Relaxed structures: P63/mmc InGaO3(0001) on F-43m BAs(111)B

4 cells of InGaO3(0001) on 4 of BAs(111)B, with [2-1-10] along [10-1]; the film is strained by +1.8% and +1.8% in the plane and −1.5% along its normal. The learned potential PET-MAD placed the film on the substrate, for up to three pairs of terminations. DFT then relaxed up to 6 Å on each side of the interface, with the rest of the substrate held and the rest of the film rigid, and the same atoms of each slab alone.

The strained slab of P63/mmc InGaO3(0001) alone (12 Ga, 12 In and 36 O atoms), relaxed in r2SCAN+rVV10:
60
Lattice="6.7606 0 0 -3.3803 5.8548 0 0 0 32" pbc="T T F"
O -1.67 5.316 6.543
O 1.711 5.316 6.543
Ga 0.02 5.378 7.207
Ga 3.401 5.378 7.207
O 0.021 5.733 8.985
O 3.401 5.733 8.985
O -1.669 2.894 9.084
O 1.711 2.894 9.084
In 0.021 1.93 10.017
In 3.401 1.93 10.017
In -1.669 4.764 10.161
In 1.711 4.764 10.161
O 1.711 0.877 11.064
O 5.091 0.877 11.064
O 0.021 3.849 11.135
O 3.401 3.849 11.135
Ga 1.71 0.897 13.037
Ga 5.09 0.897 13.037
O 0.019 1.874 13.038
O 3.4 1.874 13.038
Ga 0.02 3.825 13.037
Ga 3.4 3.825 13.037
O -1.671 4.801 13.038
O 1.71 4.801 13.038
O 1.71 0.897 14.977
O 5.09 0.897 14.977
O 0.02 3.824 14.977
O 3.4 3.824 14.977
In 0.02 1.872 15.999
In 3.401 1.872 15.999
In -1.67 4.799 15.999
In 1.711 4.799 15.999
O 1.711 2.847 17.021
O 5.092 2.847 17.021
O 0.021 5.774 17.021
O 3.402 5.774 17.021
O 0.021 1.871 18.962
O 3.401 1.871 18.962
Ga 1.71 2.847 18.962
Ga 5.091 2.847 18.962
O -1.67 4.798 18.962
O 1.711 4.798 18.962
Ga 0.02 5.774 18.962
Ga 3.401 5.774 18.962
O 1.711 2.821 20.865
O 5.092 2.821 20.865
O 0.021 5.8 20.935
O 3.401 5.8 20.935
In 0.021 1.912 21.847
In 3.401 1.912 21.847
In -1.669 4.744 21.979
In 1.712 4.744 21.979
O 0.021 3.787 22.909
O 3.402 3.787 22.909
O 1.711 0.942 23.019
O 5.092 0.942 23.019
Ga 1.705 1.249 24.812
Ga 5.086 1.249 24.812
O 0.015 1.311 25.484
O 3.395 1.311 25.484
